Relaxed structures from a DFT study of the reaction O-H* + Ru(EtCp)2 → O-Ru(EtCp)* + EtCpH (first ligand exchange) on hydroxylated α-Al2O3(0001), with 15.3 bridging OH per nm²

They can include metastable forms and reference structures, such as a clean host or a free molecule. Learned potentials proposed many of the starting structures, and made any amorphous part.

A slab (Al49C7H29O84Ru), relaxed in r2SCAN+rVV10 with the first 35 atoms held:
170
Lattice="12.5758 0 0 -6.2879 10.891 0 0 0 27.5" pbc="T T F"
Al 0.001 0 6
Al 8.085 1.556 6
Al 3.594 3.112 6
Al -0.897 4.668 6
Al 7.187 6.224 6
Al 2.696 7.78 6
Al -1.796 9.335 6
O 11.002 0.59 6.137
O 1.299 1.069 6.137
O 3.871 1.453 6.137
O 6.511 2.146 6.137
O 9.383 2.625 6.137
O -0.621 3.009 6.137
O 2.019 3.702 6.137
O 4.892 4.181 6.137
O 7.464 4.565 6.137
O -2.472 5.258 6.137
O 0.401 5.737 6.137
O 2.972 6.121 6.137
O 5.612 6.814 6.137
O -4.091 7.293 6.137
O -1.519 7.677 6.137
O 1.121 8.369 6.137
O 3.994 8.848 6.137
O 6.565 9.233 6.137
O -3.37 9.925 6.137
O -0.498 10.404 6.137
O 2.074 10.789 6.137
Al 5.391 1.038 7.002
Al 0.899 2.594 7.002
Al 8.984 4.149 7.002
Al 4.492 5.705 7.002
Al 0.001 7.261 7.002
Al -4.491 8.817 7.002
Al 3.594 10.373 7.002
Al 2.694 0.519 7.279
Al 10.781 2.077 7.282
Al 6.29 3.631 7.281
Al 1.795 5.186 7.28
Al -2.694 6.74 7.28
Al 5.391 8.299 7.281
Al 0.9 9.855 7.28
O 4.28 0.065 8.283
O 6.79 0.557 8.283
O 9.6 0.933 8.28
O -0.214 1.62 8.279
O 2.3 2.112 8.271
O 5.109 2.488 8.281
O 7.867 3.175 8.282
O 10.379 3.67 8.277
O 0.613 4.047 8.279
O 3.379 4.734 8.279
O 5.888 5.226 8.279
O 8.697 5.599 8.278
O -1.12 6.294 8.275
O 1.4 6.788 8.274
O 4.207 7.156 8.28
O 6.969 7.845 8.279
O -3.092 8.337 8.279
O -0.284 8.715 8.283
O 2.479 9.401 8.283
O 4.994 9.896 8.281
O -4.772 10.267 8.277
Al 3.594 3.106 9.142
Al 2.696 7.779 9.147
Al -1.801 9.334 9.15
Al 0.007 0.001 9.155
Al 8.09 1.556 9.153
Al -0.907 4.669 9.166
Al 7.186 6.22 9.151
Al 5.392 1.033 9.615
Al 0.892 2.593 9.611
Al 8.981 4.15 9.617
Al 4.49 5.705 9.61
Al -0.01 7.273 9.598
Al -4.493 8.817 9.609
Al 3.604 10.377 9.612
O 2.219 3.588 10.44
O 0.195 5.661 10.438
O 8.37 0.12 10.464
O 11.192 0.485 10.473
O 1.121 0.964 10.462
O 3.875 1.671 10.464
O 6.695 2.026 10.476
O 9.196 2.521 10.472
O -0.618 3.236 10.458
O 4.702 4.079 10.476
O 7.452 4.783 10.463
O -2.287 5.136 10.471
O 2.963 6.338 10.465
O 5.794 6.703 10.466
O 8.29 7.182 10.458
O -1.523 7.896 10.474
O 1.306 8.252 10.479
O 3.82 8.74 10.463
O 6.572 9.462 10.464
O -3.181 9.814 10.463
O -0.673 10.288 10.482
Al 1.746 5.17 11.326
Al 2.703 0.514 11.394
Al 10.789 2.092 11.397
Al 6.287 3.624 11.394
Al -2.721 6.714 11.374
Al 5.415 8.31 11.393
Al 0.926 9.85 11.372
Al -0.013 0.042 11.729
Al 8.068 1.574 11.726
Al 3.569 3.13 11.708
Al 7.145 6.238 11.725
Al 2.733 7.789 11.717
Al -1.817 9.339 11.715
Al -0.86 4.691 11.775
O 6.949 0.414 12.616
O 9.607 1.107 12.578
O -0.406 1.566 12.627
O 2.446 2.007 12.585
O 5.1 2.658 12.573
O 7.655 3.09 12.634
O -2.017 3.562 12.631
O 0.68 4.324 12.561
O 3.164 4.685 12.618
O 6.022 5.106 12.616
O 8.674 5.746 12.557
O -1.409 6.199 12.644
O 4.256 7.312 12.552
O 6.777 7.771 12.624
O -2.972 8.226 12.582
H 7.544 8.369 12.636
O -0.268 8.813 12.617
O 2.286 9.308 12.613
O 5.148 9.791 12.605
O -4.762 10.445 12.572
O -2.204 10.855 12.634
H 4.822 0.596 12.659
H 0.322 2.215 12.66
H 8.404 3.71 12.657
H 3.916 5.307 12.664
O 1.63 6.683 12.675
H 3.035 9.928 12.656
H -0.81 6.941 12.763
H 0.837 7.224 12.793
H 7.375 0.146 13.434
H -1.583 3.288 13.446
H 6.422 4.826 13.443
H 5.517 9.501 13.443
H 9.771 1.394 13.476
H 2.754 1.792 13.467
H 5.254 2.911 13.483
H 8.895 5.95 13.464
H 4.367 7.483 13.487
H -2.692 7.978 13.464
H -0.161 9.226 13.478
H -4.597 10.702 13.478
Ru 1.668 5.061 14.22
H 3.73 2.567 15.309
H 4.656 4.056 15.483
H 1 2.685 15.647
H -0.739 4.792 15.727
C 1.257 3.729 15.772
C 0.337 4.838 15.818
C 3.853 3.46 15.934
C 2.59 4.258 15.915
C 1.113 6.032 15.995
H 0.715 7.037 16.039
C 2.499 5.679 16.099
H 3.326 6.353 16.271
H 5.175 2.453 17.343
C 4.253 3.037 17.349
H 3.467 2.431 17.804
H 4.405 3.911 17.983

A slab (Al49C7H29O84Ru), relaxed in r2SCAN+rVV10 with the first 35 atoms held:
170
Lattice="12.5758 0 0 -6.2879 10.891 0 0 0 27.5" pbc="T T F"
Al 0.001 0 6
Al 8.085 1.556 6
Al 3.594 3.112 6
Al -0.897 4.668 6
Al 7.187 6.224 6
Al 2.696 7.78 6
Al -1.796 9.335 6
O 11.002 0.59 6.137
O 1.299 1.069 6.137
O 3.871 1.453 6.137
O 6.511 2.146 6.137
O 9.383 2.625 6.137
O -0.621 3.009 6.137
O 2.019 3.702 6.137
O 4.892 4.181 6.137
O 7.464 4.565 6.137
O -2.472 5.258 6.137
O 0.401 5.737 6.137
O 2.972 6.121 6.137
O 5.612 6.814 6.137
O -4.091 7.293 6.137
O -1.519 7.677 6.137
O 1.121 8.369 6.137
O 3.994 8.848 6.137
O 6.565 9.233 6.137
O -3.37 9.925 6.137
O -0.498 10.404 6.137
O 2.074 10.789 6.137
Al 5.391 1.038 7.002
Al 0.899 2.594 7.002
Al 8.984 4.149 7.002
Al 4.492 5.705 7.002
Al 0.001 7.261 7.002
Al -4.491 8.817 7.002
Al 3.594 10.373 7.002
Al 2.695 0.52 7.28
Al 10.781 2.077 7.282
Al 6.289 3.631 7.281
Al 1.795 5.185 7.28
Al -2.694 6.74 7.28
Al 5.392 8.299 7.281
Al 0.9 9.856 7.28
O 4.28 0.065 8.283
O 6.79 0.557 8.282
O 9.6 0.933 8.28
O -0.214 1.62 8.279
O 2.3 2.112 8.272
O 5.109 2.488 8.281
O 7.867 3.175 8.281
O 10.38 3.67 8.277
O 0.613 4.047 8.279
O 3.379 4.734 8.279
O 5.888 5.226 8.279
O 8.697 5.599 8.278
O -1.12 6.293 8.275
O 1.4 6.788 8.274
O 4.207 7.156 8.279
O 6.969 7.844 8.279
O -3.092 8.337 8.279
O -0.284 8.715 8.283
O 2.479 9.401 8.283
O 4.994 9.896 8.28
O -4.772 10.267 8.277
Al 3.594 3.107 9.144
Al 2.696 7.779 9.146
Al -1.801 9.334 9.15
Al 0.008 0.001 9.154
Al 8.09 1.556 9.152
Al -0.906 4.669 9.167
Al 7.187 6.22 9.151
Al 5.391 1.034 9.615
Al 0.893 2.594 9.611
Al 8.982 4.15 9.617
Al 4.49 5.705 9.61
Al -0.01 7.272 9.598
Al -4.493 8.817 9.61
Al 3.605 10.378 9.611
O 2.219 3.59 10.442
O 0.195 5.659 10.438
O 8.371 0.12 10.463
O 11.192 0.485 10.472
O 1.121 0.963 10.46
O 3.873 1.672 10.464
O 6.697 2.026 10.473
O 9.197 2.521 10.472
O -0.617 3.236 10.459
O 4.7 4.08 10.477
O 7.453 4.783 10.463
O -2.287 5.136 10.472
O 2.964 6.338 10.466
O 5.794 6.703 10.466
O 8.29 7.182 10.459
O -1.523 7.896 10.475
O 1.307 8.254 10.476
O 3.821 8.74 10.462
O 6.572 9.462 10.463
O -3.18 9.813 10.463
O -0.673 10.289 10.482
Al 1.745 5.168 11.329
Al 2.704 0.515 11.394
Al 10.789 2.092 11.396
Al 6.288 3.624 11.39
Al -2.72 6.713 11.374
Al 5.416 8.31 11.393
Al 0.926 9.851 11.37
Al -0.013 0.042 11.728
Al 8.068 1.574 11.725
Al 3.569 3.134 11.714
Al 7.144 6.238 11.725
Al 2.736 7.79 11.713
Al -1.817 9.338 11.715
Al -0.858 4.69 11.779
O 6.95 0.414 12.616
O 9.607 1.107 12.577
O -0.406 1.566 12.625
O 2.439 2.01 12.575
O 5.106 2.656 12.561
O 7.655 3.089 12.634
O -2.017 3.559 12.631
O 0.68 4.325 12.57
O 3.162 4.687 12.634
O 6.023 5.105 12.616
O 8.674 5.745 12.557
O -1.413 6.196 12.647
O 4.255 7.313 12.555
O 6.777 7.771 12.624
O -2.973 8.226 12.582
H 7.545 8.368 12.635
O -0.268 8.813 12.617
O 2.287 9.308 12.611
O 5.15 9.79 12.605
O -4.762 10.444 12.569
O -2.206 10.855 12.633
H 4.818 0.598 12.66
H 0.321 2.216 12.658
H 8.404 3.709 12.658
H 3.917 5.306 12.672
O 1.618 6.689 12.657
H 3.035 9.929 12.655
H -0.814 6.934 12.78
H 0.827 7.236 12.763
H 7.379 0.143 13.431
H -1.579 3.281 13.442
H 6.422 4.819 13.441
H 5.525 9.503 13.44
H 9.771 1.396 13.475
H 2.692 1.809 13.477
H 5.288 2.87 13.475
H 8.897 5.946 13.464
H 4.361 7.502 13.487
H -2.694 7.977 13.465
H -0.157 9.226 13.477
H -4.589 10.685 13.478
Ru 1.653 5.122 14.226
H 3.923 2.488 14.97
H 4.71 4.89 15.419
H -0.654 4.369 15.7
C 0.368 4.699 15.818
H 0.153 6.929 15.845
H 5.423 2.579 15.902
H 1.533 2.776 15.907
C 4.357 2.816 15.917
C 1.531 3.856 15.899
C 0.798 6.062 15.891
C 2.686 4.721 16.022
C 2.23 6.076 16.044
C 4.122 4.304 16.136
H 2.855 6.952 16.15
H 3.898 2.222 16.709
H 4.493 4.581 17.13

A slab (Al49C7H29O84Ru), relaxed in r2SCAN+rVV10 with the first 35 atoms held:
170
Lattice="12.5758 0 0 -6.2879 10.891 0 0 0 27.5" pbc="T T F"
Al 0.001 0 6
Al 8.085 1.556 6
Al 3.594 3.112 6
Al -0.897 4.668 6
Al 7.187 6.224 6
Al 2.696 7.78 6
Al -1.796 9.335 6
O 11.002 0.59 6.137
O 1.299 1.069 6.137
O 3.871 1.453 6.137
O 6.511 2.146 6.137
O 9.383 2.625 6.137
O -0.621 3.009 6.137
O 2.019 3.702 6.137
O 4.892 4.181 6.137
O 7.464 4.565 6.137
O -2.472 5.258 6.137
O 0.401 5.737 6.137
O 2.972 6.121 6.137
O 5.612 6.814 6.137
O -4.091 7.293 6.137
O -1.519 7.677 6.137
O 1.121 8.369 6.137
O 3.994 8.848 6.137
O 6.565 9.233 6.137
O -3.37 9.925 6.137
O -0.498 10.404 6.137
O 2.074 10.788 6.137
Al 5.39 1.038 7.002
Al 0.899 2.594 7.002
Al 8.984 4.149 7.002
Al 4.492 5.705 7.002
Al 0.001 7.261 7.002
Al -4.49 8.817 7.002
Al 3.594 10.373 7.002
Al 2.695 0.517 7.282
Al 10.779 2.073 7.282
Al 6.291 3.63 7.28
Al 1.796 5.191 7.279
Al -2.694 6.744 7.28
Al 5.39 8.298 7.281
Al 0.9 9.853 7.282
O 4.271 0.07 8.286
O 6.786 0.56 8.279
O 9.599 0.933 8.28
O -0.216 1.62 8.285
O 2.295 2.115 8.285
O 5.104 2.49 8.283
O 7.871 3.175 8.282
O 10.386 3.666 8.282
O 0.613 4.039 8.28
O 3.378 4.729 8.274
O 5.894 5.223 8.279
O 8.703 5.597 8.28
O -1.12 6.291 8.273
O 1.398 6.785 8.273
O 4.214 7.158 8.271
O 6.974 7.842 8.282
O -3.094 8.341 8.277
O -0.289 8.717 8.275
O 2.482 9.403 8.277
O 4.993 9.893 8.278
O -4.777 10.269 8.282
Al 3.592 3.115 9.143
Al -0.901 4.673 9.148
Al 8.088 1.551 9.153
Al 7.196 6.219 9.153
Al 2.701 7.784 9.162
Al -1.798 9.335 9.155
Al 6.285 10.885 9.151
Al 5.385 1.04 9.615
Al 0.893 2.591 9.608
Al 8.986 4.143 9.616
Al 4.503 5.712 9.597
Al -0.005 7.274 9.607
Al -4.494 8.809 9.614
Al 3.587 10.363 9.617
O 0.194 5.617 10.426
O 2.987 6.346 10.417
O 1.305 8.269 10.444
O 8.359 0.123 10.464
O 11.184 0.469 10.475
O 1.103 0.963 10.479
O 3.852 1.688 10.473
O 6.694 2.037 10.467
O 9.204 2.517 10.477
O -0.605 3.214 10.495
O 2.196 3.608 10.478
O 4.701 4.083 10.472
O 7.467 4.783 10.466
O -2.282 5.13 10.472
O 5.808 6.692 10.464
O 8.31 7.182 10.471
O -1.525 7.905 10.457
O 3.801 8.738 10.472
O 6.557 9.442 10.465
O -3.192 9.812 10.47
O -0.694 10.305 10.471
Al 1.788 5.266 11.306
Al 2.684 0.514 11.374
Al 10.785 2.06 11.405
Al 6.296 3.628 11.388
Al -2.668 6.735 11.389
Al 5.371 8.267 11.392
Al 0.901 9.852 11.386
Al 8.065 1.573 11.727
Al 3.583 3.153 11.707
Al -0.894 4.67 11.729
Al 7.181 6.236 11.724
Al -1.821 9.366 11.736
Al 6.243 10.854 11.721
Al 2.627 7.766 11.771
O 1.526 6.614 12.525
O 4.211 7.288 12.544
O -0.275 8.898 12.549
O 4.036 0.017 12.621
O 6.928 0.452 12.601
H 4.799 0.62 12.649
O 9.603 1.097 12.573
O 2.374 2.08 12.617
O 5.102 2.654 12.557
O 7.66 3.095 12.633
O -1.996 3.537 12.631
O 3.184 4.686 12.642
O 6.044 5.107 12.607
H 3.925 5.324 12.645
O 8.726 5.759 12.57
O -1.283 6.201 12.606
H -0.479 6.757 12.632
O 6.767 7.75 12.631
O -2.926 8.217 12.626
H 7.521 8.361 12.645
O 2.258 9.316 12.637
O 5.123 9.735 12.611
O -4.767 10.446 12.557
O -0.45 1.455 12.677
H 1.083 3.414 12.701
H 8.404 3.719 12.659
O 0.688 4.298 12.651
H 3.025 9.913 12.657
H 0.397 1.905 12.758
H 7.284 0.153 13.441
H 6.409 4.822 13.448
H -2.502 7.919 13.435
H 5.489 9.447 13.45
H 9.768 1.34 13.484
H 2.721 1.813 13.474
H 5.301 2.865 13.469
H -1.611 3.286 13.474
H 8.888 6.018 13.477
H 4.326 7.452 13.48
H -0.011 8.953 13.466
H -4.553 10.569 13.48
Ru 1.762 5.48 14.214
H 4.184 3.397 14.931
H 4.892 5.846 15.276
H 0.161 7.407 15.576
H 2.87 7.724 15.598
H 5.803 3.609 15.653
C 0.9 6.633 15.726
C 2.332 6.795 15.735
C 4.731 3.759 15.805
H -0.36 4.799 15.981
C 0.625 5.245 15.964
C 4.391 5.227 16.03
C 2.921 5.503 15.971
C 1.862 4.549 16.158
H 1.974 3.501 16.389
H 4.433 3.145 16.657
H 4.784 5.551 17.002

A slab (Al49C7H29O84Ru), relaxed in r2SCAN+rVV10 with the first 35 atoms held:
170
Lattice="12.5758 0 0 -6.2879 10.891 0 0 0 27.5" pbc="T T F"
Al 0.001 0 6
Al 8.085 1.556 6
Al 3.594 3.112 6
Al -0.897 4.668 6
Al 7.187 6.224 6
Al 2.696 7.78 6
Al -1.796 9.335 6
O 11.002 0.59 6.137
O 1.299 1.069 6.137
O 3.871 1.453 6.137
O 6.511 2.146 6.137
O 9.383 2.625 6.137
O -0.621 3.009 6.137
O 2.019 3.702 6.137
O 4.892 4.181 6.137
O 7.464 4.565 6.137
O -2.472 5.258 6.137
O 0.401 5.737 6.137
O 2.972 6.121 6.137
O 5.612 6.814 6.137
O -4.091 7.293 6.137
O -1.519 7.677 6.137
O 1.121 8.369 6.137
O 3.994 8.848 6.137
O 6.565 9.233 6.137
O -3.37 9.925 6.137
O -0.498 10.404 6.137
O 2.074 10.788 6.137
Al 5.39 1.038 7.002
Al 0.899 2.594 7.002
Al 8.984 4.149 7.002
Al 4.492 5.705 7.002
Al 0.001 7.261 7.002
Al -4.49 8.817 7.002
Al 3.594 10.373 7.002
Al 2.698 0.521 7.281
Al 10.777 2.076 7.28
Al 6.29 3.63 7.281
Al 1.797 5.187 7.282
Al -2.693 6.742 7.281
Al 5.389 8.297 7.278
Al 0.899 9.856 7.282
O 4.274 0.065 8.281
O 6.786 0.56 8.275
O 9.599 0.931 8.279
O -0.214 1.624 8.276
O 2.298 2.116 8.28
O 5.106 2.49 8.278
O 7.865 3.179 8.276
O 10.384 3.673 8.276
O 0.615 4.045 8.284
O 3.377 4.733 8.284
O 5.889 5.228 8.278
O 8.7 5.603 8.278
O -1.112 6.289 8.282
O 1.4 6.78 8.28
O 4.208 7.157 8.281
O 6.97 7.846 8.283
O -3.092 8.339 8.28
O -0.282 8.711 8.28
O 2.481 9.397 8.278
O 4.995 9.891 8.272
O -4.775 10.267 8.281
Al 12.573 0.003 9.126
Al 2.694 7.778 9.15
Al 8.078 1.557 9.166
Al 3.598 3.109 9.154
Al -0.899 4.666 9.159
Al 7.189 6.22 9.15
Al -1.791 9.336 9.151
Al 5.396 1.041 9.615
Al 0.898 2.601 9.614
Al 8.978 4.153 9.608
Al 4.488 5.699 9.611
Al -0.002 7.257 9.615
Al -4.485 8.814 9.608
Al 3.587 10.382 9.61
O 8.352 0.109 10.447
O 11.215 0.472 10.449
O 9.184 2.522 10.437
O 1.127 0.968 10.466
O 3.874 1.679 10.465
O 6.7 2.024 10.475
O -0.623 3.222 10.472
O 2.206 3.591 10.476
O 4.71 4.074 10.469
O 7.461 4.793 10.463
O -2.286 5.147 10.464
O 0.217 5.628 10.475
O 2.978 6.35 10.472
O 5.792 6.701 10.468
O 8.296 7.189 10.469
O -1.521 7.898 10.465
O 1.307 8.255 10.467
O 3.814 8.756 10.47
O 6.564 9.45 10.469
O -3.187 9.814 10.47
O -0.687 10.298 10.466
Al 2.719 0.524 11.39
Al 10.732 2.069 11.364
Al 6.305 3.612 11.388
Al 1.802 5.186 11.395
Al -2.692 6.735 11.388
Al 5.384 8.288 11.356
Al 0.896 9.859 11.383
Al 0.024 0.016 11.667
Al 3.579 3.136 11.728
Al -0.919 4.674 11.739
Al 7.159 6.243 11.724
Al 2.67 7.809 11.724
Al -1.817 9.351 11.723
Al 8.123 1.556 11.771
O 9.668 1.102 12.532
O 6.958 0.438 12.627
O -0.426 1.514 12.634
O 2.455 1.999 12.622
O 5.118 2.653 12.571
O 7.668 3.1 12.622
O 10.504 3.559 12.563
H 8.432 3.702 12.644
O 0.625 4.2 12.585
O 3.178 4.657 12.634
O 6.036 5.113 12.61
O 8.698 5.781 12.573
O -1.322 6.204 12.633
O 1.559 6.666 12.619
O 4.223 7.377 12.578
O 6.757 7.794 12.614
O -2.947 8.223 12.609
H 7.535 8.379 12.621
O -0.279 8.874 12.567
O 2.259 9.324 12.624
O -4.753 10.442 12.564
O -2.205 10.878 12.628
H 4.843 0.593 12.652
H 3.942 5.258 12.658
H -0.574 6.825 12.655
O 5.192 9.858 12.709
H 2.959 9.998 12.656
H 0.288 2.164 12.778
H 7.383 0.153 13.441
H 2.874 1.709 13.436
H 6.433 4.824 13.436
H 1.965 6.381 13.441
H -2.556 7.942 13.439
H 5.731 9.427 13.385
H 5.3 2.896 13.478
H 10.628 3.213 13.454
H 0.773 4.498 13.482
H 8.871 6.031 13.48
H 4.363 7.684 13.474
H -0.105 9.15 13.466
H -4.629 10.72 13.471
Ru 10.816 0.694 14.17
H 0.213 3.141 15.352
H 8.373 0.825 15.64
H 1.184 1.705 15.605
C 9.447 0.79 15.755
C 10.329 1.928 15.78
H 10.035 2.969 15.753
C 11.682 1.43 15.934
H 3.579 9.49 15.875
C 3.956 10.503 15.885
C 11.624 0.004 16.03
C 0.337 2.271 16.006
H 6.181 10.237 16.18
C 0.646 2.735 17.431
H 1.548 3.35 17.456
H -0.179 3.324 17.833
H 0.797 1.88 18.091
